Relaxed point defects in RbScTeSe (R3m)

Each is one defect in a periodic cell, named by the atoms that it adds and removes. Nearby atoms may have rearranged, and its site needn't be the most stable one. Unless it was free, the lattice is the bulk crystal's, which may come from another functional.

One Se vacancy (Rb12Sc12Se11Te12, charge +2), loosely relaxed in r2SCAN+rVV10:
47
Lattice="-8.2817 2.3907 -8.139 -2.0704 -8.3675 -8.139 -10.3521 1.1954 8.139" pbc="T T T"
Rb -10.349 -5.971 -16.223
Te -12.354 -4.814 -13.456
Sc -10.333 -3.253 -12.073
Se -6.221 -6.013 -10.517
Se -12.365 -2.37 -10.53
Se -8.322 -2.379 -10.517
Rb -16.602 -4.751 -8.106
Rb -8.254 -4.758 -8.078
Rb -4.141 -4.822 -8.083
Rb -12.462 -4.745 -8.094
Rb -6.251 -1.173 -8.084
Rb -10.304 -1.131 -8.071
Te -12.572 -0.085 -5.561
Te -8.27 -7.187 -5.481
Te -14.528 -3.604 -5.46
Te -10.358 -3.568 -5.483
Te -6.185 -3.57 -5.458
Te -18.683 -3.614 -5.341
Te -8.28 0.081 -5.314
Sc -10.664 1.019 -3.943
Sc -5.911 1.044 -3.935
Sc -14.426 -5.98 -3.767
Sc -10.331 -5.961 -3.805
Sc -6.224 -5.971 -3.791
Sc -12.475 -2.453 -3.771
Sc -16.574 -2.394 -3.751
Sc -8.285 -2.404 -3.79
Sc -14.575 1.177 -3.772
Sc -4.135 -2.381 -3.741
Se -12.41 -4.789 -2.379
Se -8.283 -4.783 -2.403
Se -14.522 -1.213 -2.368
Se -10.369 -1.188 -2.411
Se -6.17 -1.153 -2.388
Se -2.044 -1.179 -2.385
Se -16.564 2.408 -2.381
Se -12.428 2.376 -2.413
Rb -12.398 0.019 -0.08
Rb -10.344 -3.634 0.032
Rb -6.274 -3.623 -0.041
Rb -8.276 -0.05 0.045
Rb -4.062 0.012 0.066
Te -12.407 -2.247 2.581
Te -14.359 1.143 2.579
Te -10.322 1.211 2.647
Te -8.317 -2.41 2.677
Sc -10.323 -1.136 4.373

One Te vacancy (Rb12Sc12Se12Te11, charge +2), relaxed in r2SCAN+rVV10:
47
Lattice="-8.2817 2.3907 -8.139 -2.0704 -8.3675 -8.139 -10.3521 1.1954 8.139" pbc="T T T"
Sc -10.563 -3.472 -11.768
Se -10.28 -5.936 -10.619
Se -6.289 -5.93 -10.642
Se -8.28 -2.479 -10.64
Se -12.494 -2.349 -10.468
Rb -16.564 -4.794 -8.144
Rb -12.414 -4.804 -8.103
Rb -8.279 -4.778 -8.126
Rb -4.192 -4.8 -8.13
Rb -14.511 -1.205 -8.058
Rb -10.308 -1.188 -8.112
Rb -6.253 -1.23 -8.132
Te -8.286 -7.174 -5.488
Te -4.064 -7.152 -5.473
Te -14.557 -3.575 -5.463
Te -10.352 -3.591 -5.486
Te -6.226 -3.593 -5.475
Te -16.59 -0.06 -5.465
Te -12.401 0.011 -5.486
Te -8.227 0.058 -5.476
Sc -14.502 -5.982 -3.79
Sc -10.378 -5.993 -3.78
Sc -6.261 -5.979 -3.801
Sc -12.369 -2.385 -3.802
Sc -8.307 -2.428 -3.802
Sc -4.139 -2.392 -3.825
Sc -14.463 1.235 -3.804
Sc -10.347 1.196 -3.795
Sc -16.347 -2.265 -3.641
Sc -6.219 0.952 -3.628
Se -12.436 -4.775 -2.394
Se -8.294 -4.786 -2.389
Se -10.337 -1.189 -2.397
Se -2.084 -1.202 -2.408
Se -16.563 2.375 -2.393
Se -12.41 2.399 -2.4
Se -6.209 -1.28 -2.327
Se -14.413 -1.151 -2.337
Rb -12.411 -7.17 -0.011
Rb -10.36 -3.582 -0.003
Rb -8.301 0.021 0.034
Rb -4.114 0.035 0.026
Rb -12.394 0.017 0.062
Te -12.415 -2.457 2.661
Te -14.552 1.23 2.66
Te -10.366 1.187 2.673
Sc -10.359 -1.201 4.351

One Sc vacancy (Rb12Sc11Se12Te12, charge -3), relaxed in r2SCAN+rVV10:
47
Lattice="-8.2817 2.3907 -8.139 -2.0704 -8.3675 -8.139 -10.3521 1.1954 8.139" pbc="T T T"
Sc -10.353 -3.586 -11.924
Se -10.354 -5.979 -10.509
Se -6.249 -5.969 -10.533
Se -12.367 -2.386 -10.526
Se -8.291 -2.431 -10.533
Rb -16.616 -4.761 -8.21
Rb -12.405 -4.784 -8.072
Rb -8.32 -4.806 -8.061
Rb -4.237 -4.75 -8.096
Rb -6.231 -1.3 -8.096
Rb -10.317 -1.167 -8.096
Rb -14.362 -1.125 -8.086
Te -8.262 -7.174 -5.465
Te -4.115 -7.177 -5.466
Te -18.626 -3.586 -5.49
Te -14.522 -3.588 -5.518
Te -10.343 -3.575 -5.462
Te -6.207 -3.589 -5.456
Te -8.271 0.021 -5.466
Te -12.406 0.004 -5.432
Sc -14.403 -5.968 -3.8
Sc -6.299 -5.98 -3.77
Sc -12.403 -2.482 -3.791
Sc -8.324 -2.471 -3.772
Sc -16.568 -2.398 -3.78
Sc -4.131 -2.389 -3.787
Sc -10.355 1.19 -3.783
Sc -6.21 1.189 -3.784
Sc -14.558 1.253 -3.795
Se -14.506 -1.206 -2.425
Se -10.346 -1.188 -2.363
Se -6.177 -1.155 -2.386
Se -2.072 -1.198 -2.388
Se -12.41 2.387 -2.364
Se -12.613 -4.694 -2.313
Se -8.077 -4.668 -2.286
Se -16.578 2.177 -2.314
Rb -12.366 -7.144 -0.06
Rb -10.358 -3.648 -0.072
Rb -12.475 -0.032 0.009
Rb -4.096 0.013 0.042
Rb -8.273 0.012 0.067
Te -8.296 -2.422 2.62
Te -10.383 1.174 2.641
Te -12.418 -2.417 2.657
Te -14.512 1.204 2.657
Sc -10.296 -1.129 4.341

One Sc vacancy (Rb12Sc11Se12Te12, charge -2, atomic moments summing to 0.6 μB), relaxed in r2SCAN+rVV10:
47
Lattice="-8.2817 2.3907 -8.139 -2.0704 -8.3675 -8.139 -10.3521 1.1954 8.139" pbc="T T T"
Sc -10.348 -3.586 -11.932
Se -10.345 -5.982 -10.523
Se -6.266 -5.965 -10.521
Se -12.366 -2.385 -10.543
Se -8.294 -2.44 -10.525
Rb -16.621 -4.764 -8.22
Rb -12.426 -4.763 -8.109
Rb -8.322 -4.804 -8.056
Rb -4.223 -4.75 -8.087
Rb -6.22 -1.287 -8.098
Rb -10.324 -1.174 -8.113
Rb -14.375 -1.127 -8.094
Te -8.289 -7.193 -5.467
Te -4.111 -7.175 -5.476
Te -18.634 -3.597 -5.496
Te -14.526 -3.577 -5.504
Te -6.208 -3.587 -5.452
Te -8.27 -0.022 -5.48
Te -10.391 -3.611 -5.446
Te -12.408 -0.008 -5.446
Sc -6.29 -5.987 -3.775
Sc -12.437 -2.451 -3.759
Sc -16.578 -2.393 -3.787
Sc -4.116 -2.39 -3.781
Sc -14.552 1.242 -3.798
Sc -10.352 1.186 -3.786
Sc -6.208 1.193 -3.788
Sc -14.457 -5.912 -3.733
Sc -8.3 -2.477 -3.738
Se -14.523 -1.21 -2.416
Se -10.345 -1.193 -2.365
Se -6.168 -1.159 -2.398
Se -2.061 -1.189 -2.391
Se -12.409 2.377 -2.379
Se -12.604 -4.697 -2.324
Se -8.083 -4.68 -2.305
Se -16.579 2.196 -2.328
Rb -10.358 -3.66 -0.072
Rb -12.37 -7.153 -0.047
Rb -12.457 -0.025 -0.022
Rb -8.271 0.001 0.048
Rb -4.097 0.009 0.044
Te -12.386 -2.372 2.644
Te -8.302 -2.418 2.623
Te -14.462 1.202 2.645
Te -10.357 1.228 2.684
Sc -10.269 -1.17 4.397

One interstitial Se atom (Rb12Sc12Se13Te12, charge -2), loosely relaxed in r2SCAN+rVV10:
49
Lattice="-8.2817 2.3907 -8.139 -2.0704 -8.3675 -8.139 -10.3521 1.1954 8.139" pbc="T T T"
Sc -10.244 -3.612 -12.054
Se -10.311 -5.954 -10.601
Se -6.188 -5.894 -10.561
Se -8.199 -2.411 -10.563
Se -11.966 -2.572 -10.508
Rb -8.331 -4.811 -8.185
Rb -16.518 -4.877 -8.139
Rb -20.665 -4.759 -8.127
Rb -12.397 -4.813 -8.14
Rb -10.269 -1.177 -8.094
Rb -14.427 -1.166 -7.566
Te -6.24 -3.606 -5.667
Te -18.514 -3.513 -5.626
Te -8.291 -7.167 -5.502
Te -4.138 -7.146 -5.496
Te -10.354 -3.596 -5.503
Te -8.26 -0.006 -5.495
Te -14.458 -3.673 -5.449
Te -12.327 0.058 -5.399
Sc -10.512 -6.066 -3.913
Sc -6.178 1.302 -3.918
Sc -14.556 -6.037 -3.778
Sc -16.539 -2.379 -3.819
Sc -12.387 -2.414 -3.793
Sc -14.496 1.242 -3.788
Sc -10.261 1.248 -3.797
Sc -6.254 -5.854 -3.702
Sc -8.2 -2.492 -3.707
Sc -4.316 -2.488 -3.621
Se -8.805 -5.082 -2.368
Se -12.516 -4.802 -2.425
Se -6.307 -3.637 -2.355
Se -14.463 -1.178 -2.432
Se -10.317 -1.19 -2.398
Se -2.096 -1.208 -2.35
Se -6.139 -0.704 -2.366
Se -16.629 2.323 -2.424
Se -12.399 2.421 -2.396
Rb -14.47 -3.588 -0.018
Rb -10.412 -3.498 -0.001
Rb -16.553 0.021 -0.017
Rb -12.46 -0.02 -0.048
Rb -8.294 0.037 -0.001
Rb -4.085 0.068 0.047
Te -12.481 -2.365 2.647
Te -14.495 1.132 2.645
Te -10.487 1.116 2.593
Te -8.337 -2.319 2.691
Sc -10.435 -1.22 4.361

One interstitial Se atom (Rb12Sc12Se13Te12, charge -1, atomic moments summing to 0.7 μB), loosely relaxed in r2SCAN+rVV10:
49
Lattice="-8.2817 2.3907 -8.139 -2.0704 -8.3675 -8.139 -10.3521 1.1954 8.139" pbc="T T T"
Sc -10.316 -3.564 -11.939
Se -10.308 -5.959 -10.551
Se -6.13 -5.899 -10.546
Se -12.288 -2.438 -10.477
Se -8.238 -2.42 -10.542
Rb -12.427 -4.874 -8.169
Rb -8.278 -4.837 -8.165
Rb -10.271 -1.18 -8.128
Rb -16.556 -5.034 -7.997
Rb -14.148 -1.356 -7.715
Te -10.425 -3.649 -5.562
Te -6.252 -3.567 -5.615
Te -8.244 0.16 -5.557
Te -8.267 -7.167 -5.502
Te -18.583 -3.506 -5.547
Te -4.153 -7.071 -5.404
Te -14.485 -3.707 -5.445
Te -12.321 0.075 -5.412
Sc -8.456 -2.25 -4.115
Sc -10.478 -6.139 -3.892
Sc -14.497 -6.059 -3.772
Sc -16.537 -2.392 -3.818
Sc -12.439 -2.401 -3.811
Sc -14.489 1.221 -3.81
Sc -10.325 1.318 -3.772
Sc -6.121 1.31 -3.847
Sc -4.296 -2.422 -3.664
Sc -6.344 -5.774 -3.633
Se -10.36 -1.171 -2.489
Se -12.444 -4.792 -2.439
Se -14.463 -1.185 -2.428
Se -2.03 -1.231 -2.379
Se -16.619 2.269 -2.427
Se -12.421 2.417 -2.392
Se -8.672 -5.399 -2.253
Se -7.033 -3.26 -2.283
Se -5.845 -0.72 -2.282
Rb -10.253 -3.506 -0.056
Rb -8.212 -0.113 -0.066
Rb -12.374 -7.072 -0.021
Rb -14.428 -3.573 -0.006
Rb -12.426 -0.058 -0.043
Rb -16.554 -0.002 -0.017
Rb -3.922 0.115 0.127
Te -8.244 -2.396 2.636
Te -10.42 1.084 2.565
Te -12.456 -2.398 2.668
Te -14.472 1.103 2.678
Sc -10.373 -1.251 4.323

One interstitial Te atom (Rb12Sc12Se12Te13, charge -2), loosely relaxed in r2SCAN+rVV10:
49
Lattice="-8.2817 2.3907 -8.139 -2.0704 -8.3675 -8.139 -10.3521 1.1954 8.139" pbc="T T T"
Te -12.38 -4.831 -13.641
Sc -10.344 -3.609 -11.991
Se -12.418 -2.656 -10.704
Se -6.201 -5.889 -10.631
Se -8.202 -2.42 -10.637
Se -10.32 -5.954 -10.523
Rb -16.557 -4.85 -8.109
Rb -8.281 -4.786 -8.132
Rb -4.124 -4.76 -8.104
Rb -12.412 -4.674 -8.14
Rb -8.328 2.365 -8.131
Rb -15.101 -1.543 -8.014
Rb -9.797 -1.545 -8.025
Te -18.604 -3.569 -5.579
Te -14.438 -3.603 -5.453
Te -6.202 -3.574 -5.473
Te -8.302 0.065 -5.494
Te -8.349 -7.195 -5.432
Te -10.404 -3.622 -5.431
Te -12.423 0.003 -5.319
Sc -16.544 -2.374 -3.855
Sc -14.453 -5.991 -3.833
Sc -10.406 -6.002 -3.765
Sc -6.21 -6.003 -3.842
Sc -8.306 -2.368 -3.834
Sc -10.375 1.186 -3.757
Sc -6.229 1.22 -3.848
Sc -12.423 -2.354 -3.744
Sc -14.463 1.18 -3.743
Sc -4.154 -2.393 -3.454
Se -6.437 -1.051 -2.551
Se -8.362 -4.823 -2.479
Se -1.836 -1.057 -2.508
Se -12.428 -4.769 -2.354
Se -16.559 2.385 -2.358
Se -14.51 -1.202 -2.345
Se -10.335 -1.196 -2.344
Se -12.42 2.412 -2.347
Te -4.169 -2.421 -0.575
Rb -10.415 -3.541 0.032
Rb -16.536 0.014 0.034
Rb -12.403 0.016 0.035
Rb -8.196 -0.033 0.004
Rb -4.181 0.638 0.112
Te -10.308 1.226 2.557
Te -12.463 -2.348 2.7
Te -8.273 -2.325 2.686
Te -14.477 1.146 2.702
Sc -10.348 -1.144 4.301

One interstitial Te atom (Rb12Sc12Se12Te13, charge -1, atomic moments summing to 0.6 μB), relaxed in r2SCAN+rVV10:
49
Lattice="-8.2817 2.3907 -8.139 -2.0704 -8.3675 -8.139 -10.3521 1.1954 8.139" pbc="T T T"
Sc -10.305 -3.573 -12.026
Se -12.429 -2.404 -10.731
Se -8.199 -2.43 -10.669
Se -10.323 -5.893 -10.53
Se -6.183 -5.938 -10.519
Rb -16.532 -4.853 -8.165
Rb -12.409 -4.59 -8.168
Te -12.513 -1.031 -8.153
Rb -2.085 -8.329 -8.113
Rb -8.277 -4.789 -8.14
Rb -4.169 -4.766 -8.118
Rb -9.411 -1.268 -8.062
Te -18.554 -3.549 -5.566
Te -8.301 -7.185 -5.526
Te -4.15 -7.159 -5.529
Te -10.352 -3.544 -5.486
Te -6.238 -3.518 -5.527
Te -14.451 -3.611 -5.437
Te -12.418 0.007 -5.374
Te -8.198 0.13 -5.393
Sc -6.256 -5.966 -3.88
Sc -14.487 -5.984 -3.768
Sc -10.395 -5.974 -3.848
Sc -16.498 -2.378 -3.816
Sc -12.4 -2.395 -3.76
Sc -8.282 -2.343 -3.813
Sc -14.503 1.238 -3.764
Sc -6.165 1.244 -3.754
Sc -10.321 1.263 -3.778
Sc -4.175 -2.355 -3.73
Se -8.371 -4.81 -2.553
Se -12.427 -4.778 -2.38
Se -14.457 -1.176 -2.371
Se -10.321 -1.156 -2.388
Se -2.032 -1.161 -2.39
Se -6.258 -1.137 -2.413
Se -16.588 2.434 -2.359
Se -12.405 2.455 -2.413
Rb -10.559 -3.497 -0.004
Rb -16.399 0.04 0.003
Rb -8.266 0.041 -0.012
Rb -4.147 -0.009 -0.004
Rb -12.374 0.083 -0.011
Rb -7.304 -3.928 0.207
Te -12.452 -2.313 2.644
Te -10.373 1.244 2.611
Te -14.468 1.218 2.681
Te -8.339 -2.255 2.753
Sc -10.399 -1.127 4.353

One interstitial Rb atom (Rb13Sc12Se12Te12, charge +1), loosely relaxed in r2SCAN+rVV10:
49
Lattice="-8.2817 2.3907 -8.139 -2.0704 -8.3675 -8.139 -10.3521 1.1954 8.139" pbc="T T T"
Te -12.439 -4.853 -13.566
Sc -10.37 -3.642 -11.912
Se -6.254 -5.998 -10.573
Se -8.316 -2.42 -10.567
Se -10.383 -5.999 -10.49
Se -12.425 -2.382 -10.55
Rb -4.171 -5.372 -8.224
Rb -6.723 -0.932 -8.219
Rb -20.675 -4.769 -8.119
Rb -16.563 -4.758 -8.125
Rb -8.285 -4.786 -8.138
Rb -12.395 -4.695 -8.113
Rb -14.503 -1.203 -8.118
Rb -10.427 -1.198 -8.125
Te -8.256 -7.163 -5.491
Te -18.657 -3.605 -5.486
Te -14.498 -3.599 -5.502
Te -10.327 -3.577 -5.492
Te -6.251 -3.612 -5.471
Te -12.424 -0.006 -5.484
Te -8.353 0.017 -5.429
Sc -14.459 -5.958 -3.799
Sc -6.221 -5.986 -3.78
Sc -10.286 -5.943 -3.785
Sc -16.59 -2.409 -3.818
Sc -12.422 -2.406 -3.821
Sc -8.293 -2.4 -3.78
Sc -14.501 1.195 -3.819
Sc -10.39 1.171 -3.758
Sc -6.267 1.198 -3.776
Sc -4.134 -2.388 -3.743
Se -14.506 -1.208 -2.504
Se -12.371 -4.777 -2.416
Se -8.258 -4.77 -2.379
Se -10.334 -1.239 -2.405
Se -6.204 -1.208 -2.411
Se -2.045 -1.183 -2.392
Se -16.528 2.426 -2.415
Se -12.451 2.426 -2.406
Rb -11.865 0.324 -0.059
Rb -10.332 -3.599 0.014
Rb -4.179 -0.07 0.014
Rb -8.191 -0.028 0.025
Rb -14.446 -1.182 0.569
Te -8.294 -2.393 2.639
Te -12.352 -2.437 2.703
Te -10.272 1.235 2.718
Te -14.492 1.273 2.696
Sc -10.314 -1.182 4.345

One interstitial Sc atom (Rb12Sc13Se12Te12, charge +3), loosely relaxed in r2SCAN+rVV10:
49
Lattice="-8.2817 2.3907 -8.139 -2.0704 -8.3675 -8.139 -10.3521 1.1954 8.139" pbc="T T T"
Sc -10.384 -3.738 -11.862
Se -10.405 -6.011 -10.459
Se -6.26 -5.948 -10.493
Se -12.431 -2.441 -10.508
Se -8.281 -2.449 -10.495
Rb -8.335 -4.814 -8.08
Rb -4.17 -4.771 -8.12
Rb -16.535 -4.722 -8.118
Rb -12.461 -4.746 -8.108
Rb -14.458 -1.178 -8.114
Rb -10.345 -1.176 -8.12
Rb -6.214 -1.227 -8.12
Rb -8.29 2.385 -8.123
Te -8.281 -7.18 -5.464
Te -4.134 -7.182 -5.481
Te -10.356 -3.585 -5.464
Te -6.265 -3.616 -5.509
Te -14.492 -3.532 -5.484
Te -16.513 -0.029 -5.481
Te -12.408 0.005 -5.495
Te -8.284 0.008 -5.484
Te -18.659 -3.598 -5.441
Sc -6.217 -6.029 -3.799
Sc -16.573 -2.4 -3.764
Sc -8.332 -2.37 -3.797
Sc -12.397 -2.335 -3.784
Sc -14.426 1.188 -3.785
Sc -10.374 1.178 -3.81
Sc -10.204 -5.894 -3.711
Sc -4.474 -2.581 -3.668
Sc -6.354 1.241 -3.726
Sc -14.478 -5.594 -3.63
Se -2.066 -1.192 -2.534
Se -8.228 -4.751 -2.375
Se -14.499 -1.199 -2.404
Se -10.34 -1.196 -2.398
Se -6.26 -1.177 -2.366
Se -12.414 2.402 -2.4
Se -12.364 -4.73 -2.349
Se -16.488 2.411 -2.35
Rb -12.423 -0.002 -0.188
Rb -10.282 -3.593 0.02
Rb -8.271 -0.054 0.032
Rb -4.124 -0.004 0.021
Te -12.416 -2.586 2.654
Te -14.654 1.295 2.652
Te -10.176 1.299 2.653
Sc -12.41 0.004 3.107
Sc -10.01 -1.377 4.507

One interstitial Sc atom (Rb12Sc13Se12Te12, charge +2, atomic moments summing to 0.8 μB), loosely relaxed in r2SCAN+rVV10:
49
Lattice="-8.2817 2.3907 -8.139 -2.0704 -8.3675 -8.139 -10.3521 1.1954 8.139" pbc="T T T"
Sc -10.358 -3.711 -11.861
Se -10.407 -6.011 -10.468
Se -6.273 -5.949 -10.492
Se -8.289 -2.458 -10.488
Se -12.436 -2.437 -10.509
Rb -8.338 -4.816 -8.083
Rb -4.188 -4.787 -8.139
Rb -16.536 -4.728 -8.107
Rb -12.457 -4.731 -8.104
Rb -14.465 -1.177 -8.099
Rb -10.339 -1.18 -8.118
Rb -6.237 -1.235 -8.139
Rb -8.286 2.387 -8.132
Te -8.267 -7.177 -5.467
Te -4.132 -7.178 -5.47
Te -18.649 -3.6 -5.461
Te -10.345 -3.575 -5.468
Te -6.26 -3.612 -5.495
Te -14.501 -3.528 -5.472
Te -16.517 -0.034 -5.475
Te -12.411 0.003 -5.49
Te -8.281 0.008 -5.474
Sc -6.221 -6.029 -3.796
Sc -16.575 -2.395 -3.759
Sc -12.397 -2.354 -3.786
Sc -8.333 -2.373 -3.795
Sc -14.446 1.194 -3.788
Sc -10.374 1.178 -3.812
Sc -10.221 -5.903 -3.705
Sc -4.44 -2.562 -3.673
Sc -6.32 1.25 -3.726
Sc -14.479 -5.681 -3.65
Se -2.079 -1.203 -2.482
Se -8.225 -4.75 -2.366
Se -14.493 -1.198 -2.406
Se -10.337 -1.193 -2.392
Se -6.26 -1.184 -2.369
Se -12.411 2.401 -2.395
Se -12.355 -4.726 -2.345
Se -16.48 2.419 -2.345
Rb -12.418 -0.001 -0.177
Rb -10.288 -3.589 0.028
Rb -8.258 -0.059 0.035
Rb -4.12 0.002 0.02
Te -12.459 -2.587 2.632
Te -14.675 1.258 2.629
Te -10.125 1.329 2.615
Sc -12.365 0.028 3.112
Sc -10.088 -1.336 4.49

Se in place of one Rb atom (Rb11Sc12Se13Te12, charge +1), relaxed in r2SCAN+rVV10:
48
Lattice="-8.2817 2.3907 -8.139 -2.0704 -8.3675 -8.139 -10.3521 1.1954 8.139" pbc="T T T"
Sc -10.537 -3.528 -11.859
Se -8.267 -2.488 -10.667
Se -6.201 -5.958 -10.574
Se -10.385 -5.952 -10.521
Se -12.487 -2.327 -10.493
Rb -8.257 -4.787 -8.155
Rb -6.286 -1.158 -8.159
Rb -10.282 -1.111 -8.198
Rb -4.058 -4.943 -8.146
Rb -16.701 -4.761 -8.114
Rb -12.43 -4.739 -8.112
Se -7.528 1.913 -7.12
Te -8.281 -7.179 -5.525
Te -14.516 -3.579 -5.515
Te -6.198 -3.575 -5.515
Te -18.852 -3.539 -5.512
Te -10.279 -3.535 -5.535
Te -12.447 0.028 -5.484
Te -8.428 0.142 -5.467
Te -4.21 -7.145 -5.42
Sc -12.373 -2.411 -3.859
Sc -14.461 -5.993 -3.824
Sc -10.392 -6.018 -3.836
Sc -6.257 -5.964 -3.788
Sc -4.118 -2.344 -3.805
Sc -14.549 1.228 -3.827
Sc -8.207 -2.571 -3.741
Sc -16.356 -2.331 -3.704
Sc -6.187 1.188 -3.688
Sc -10.51 1.314 -3.705
Se -12.402 -4.786 -2.481
Se -10.263 -1.164 -2.518
Se -2.035 -1.18 -2.454
Se -16.605 2.389 -2.472
Se -8.308 -4.804 -2.377
Se -14.429 -1.189 -2.368
Se -6.212 -1.181 -2.405
Se -12.522 2.435 -2.343
Rb -10.445 -3.584 -0.061
Rb -6.225 -3.551 0.036
Rb -12.419 0.003 0.021
Rb -8.275 -0.015 0.005
Rb -3.988 0.004 -0.009
Te -8.327 -2.465 2.622
Te -12.468 -2.38 2.642
Te -10.359 1.195 2.59
Te -14.565 1.236 2.654
Sc -10.371 -1.195 4.303

Se in place of one Rb atom (Rb11Sc12Se13Te12, charge +3), loosely relaxed in r2SCAN+rVV10:
48
Lattice="-8.2817 2.3907 -8.139 -2.0704 -8.3675 -8.139 -10.3521 1.1954 8.139" pbc="T T T"
Sc -10.356 -3.414 -11.847
Se -10.358 -5.947 -10.605
Se -6.219 -5.944 -10.569
Se -12.491 -2.374 -10.595
Se -8.262 -2.336 -10.534
Rb -10.505 -0.99 -8.401
Rb -8.305 -4.771 -8.168
Rb -16.715 -4.823 -8.131
Rb -12.415 -4.697 -8.144
Se -7.893 1.852 -6.041
Te -3.94 -7.109 -5.591
Te -10.236 -3.358 -5.561
Te -18.607 -3.255 -5.566
Te -8.669 -0.769 -5.623
Te -8.265 -7.193 -5.531
Te -6.158 -3.735 -5.523
Te -14.524 -3.527 -5.533
Te -12.415 0.069 -5.52
Sc -14.475 -5.926 -3.891
Sc -4.119 -2.325 -3.865
Sc -10.358 -6.092 -3.79
Sc -12.44 -2.361 -3.833
Sc -10.354 1.144 -3.753
Sc -14.488 1.21 -3.818
Sc -6.278 -6.04 -3.715
Sc -6.173 1.283 -3.743
Sc -16.425 -2.354 -3.646
Sc -8.171 -2.569 -3.515
Se -12.391 -4.774 -2.577
Se -2.076 -1.093 -2.542
Se -16.575 2.366 -2.492
Se -10.347 -1.188 -2.386
Se -14.444 -1.142 -2.39
Se -6.197 -1.124 -2.443
Se -12.408 2.354 -2.427
Se -8.287 -4.903 -2.337
Rb -14.369 -3.644 -0.106
Rb -10.533 -3.609 -0.149
Rb -6.209 -3.532 0.022
Rb -8.266 -0.021 0.012
Rb -16.602 0.087 -0.038
Rb -12.437 0.055 0.035
Rb -3.985 0.058 -0.031
Te -8.452 -2.56 2.585
Te -12.443 -2.323 2.617
Te -14.62 1.258 2.614
Te -10.316 1.268 2.566
Sc -10.395 -1.145 4.315

Se in place of one Rb atom (Rb11Sc12Se13Te12, charge -1), relaxed in r2SCAN+rVV10:
48
Lattice="-8.2817 2.3907 -8.139 -2.0704 -8.3675 -8.139 -10.3521 1.1954 8.139" pbc="T T T"
Te -12.446 -4.823 -13.496
Sc -10.483 -3.584 -11.819
Se -6.235 -5.961 -10.583
Se -8.281 -2.419 -10.583
Se -12.46 -2.35 -10.47
Se -10.388 -5.998 -10.417
Rb -16.629 -4.786 -8.156
Rb -3.978 -5.059 -8.123
Rb -12.476 -4.766 -8.114
Rb -8.229 -4.75 -8.138
Rb -14.52 -1.214 -8.106
Rb -10.231 -1.023 -8.125
Rb -6.372 -0.914 -8.125
Se -19.794 -4.249 -7.656
Te -8.252 -7.186 -5.551
Te -14.555 -3.588 -5.519
Te -10.349 -3.559 -5.55
Te -6.187 -3.574 -5.52
Te -12.426 -0.002 -5.491
Te -18.837 -3.703 -5.37
Te -8.324 0.001 -5.359
Sc -10.368 -5.989 -3.856
Sc -14.495 -5.994 -3.837
Sc -6.24 -5.981 -3.794
Sc -16.504 -2.357 -3.78
Sc -12.435 -2.417 -3.828
Sc -8.3 -2.415 -3.796
Sc -4.125 -2.384 -3.804
Sc -14.52 1.195 -3.83
Sc -6.273 1.081 -3.677
Sc -10.39 1.17 -3.714
Se -12.426 -4.791 -2.55
Se -16.571 2.389 -2.552
Se -2.042 -1.181 -2.461
Se -8.299 -4.793 -2.429
Se -14.532 -1.219 -2.387
Se -10.406 -1.241 -2.373
Se -12.487 2.365 -2.373
Se -6.195 -1.25 -2.332
Rb -10.38 -3.637 -0.015
Rb -12.517 -0.053 0.033
Rb -8.299 -0.056 0.025
Rb -3.934 0.018 0.012
Te -8.314 -2.444 2.62
Te -10.381 1.179 2.574
Te -12.442 -2.448 2.665
Te -14.554 1.204 2.667
Sc -10.366 -1.193 4.302

Se in place of one Rb atom (Rb11Sc12Se13Te12, charge -3), loosely relaxed in r2SCAN+rVV10:
48
Lattice="-8.2817 2.3907 -8.139 -2.0704 -8.3675 -8.139 -10.3521 1.1954 8.139" pbc="T T T"
Se -10.327 -5.946 -16.195
Te -12.388 -4.818 -13.36
Sc -10.35 -3.594 -11.772
Se -6.126 -6.004 -10.491
Se -8.263 -2.305 -10.486
Se -12.384 -2.297 -10.436
Se -10.361 -5.982 -10.316
Rb -17.072 -4.758 -8.131
Rb -12.491 -4.682 -8.102
Rb -8.176 -4.722 -8.119
Rb -14.486 -1.194 -8.117
Rb -6.434 -0.786 -8.12
Rb -10.091 -0.731 -8.11
Te -8.155 -7.188 -5.577
Te -14.609 -3.582 -5.559
Te -10.299 -3.468 -5.58
Te -6.164 -3.561 -5.516
Te -12.384 0.019 -5.478
Te -18.711 -3.63 -5.254
Te -8.296 0.051 -5.223
Sc -10.325 -5.961 -3.968
Sc -14.482 -5.985 -3.913
Sc -12.464 -2.395 -3.838
Sc -4.109 -2.377 -3.819
Sc -14.516 1.157 -3.839
Sc -6.18 -5.961 -3.736
Sc -16.619 -2.422 -3.739
Sc -8.255 -2.371 -3.742
Sc -10.384 1.177 -3.609
Sc -6.218 1.2 -3.635
Se -12.399 -4.781 -2.685
Se -16.553 2.406 -2.683
Se -2.038 -1.177 -2.643
Se -8.305 -4.795 -2.405
Se -14.528 -1.217 -2.366
Se -10.41 -1.301 -2.294
Se -6.107 -1.211 -2.298
Se -12.541 2.392 -2.291
Rb -14.246 -3.982 0.017
Rb -10.585 -4.038 0.005
Rb -12.54 -0.071 0.042
Rb -8.228 -0.111 0.033
Rb -3.608 -0.009 0.027
Te -10.349 1.193 2.473
Te -12.428 -2.479 2.638
Te -8.338 -2.49 2.58
Te -14.567 1.228 2.644
Sc -10.356 -1.189 4.226
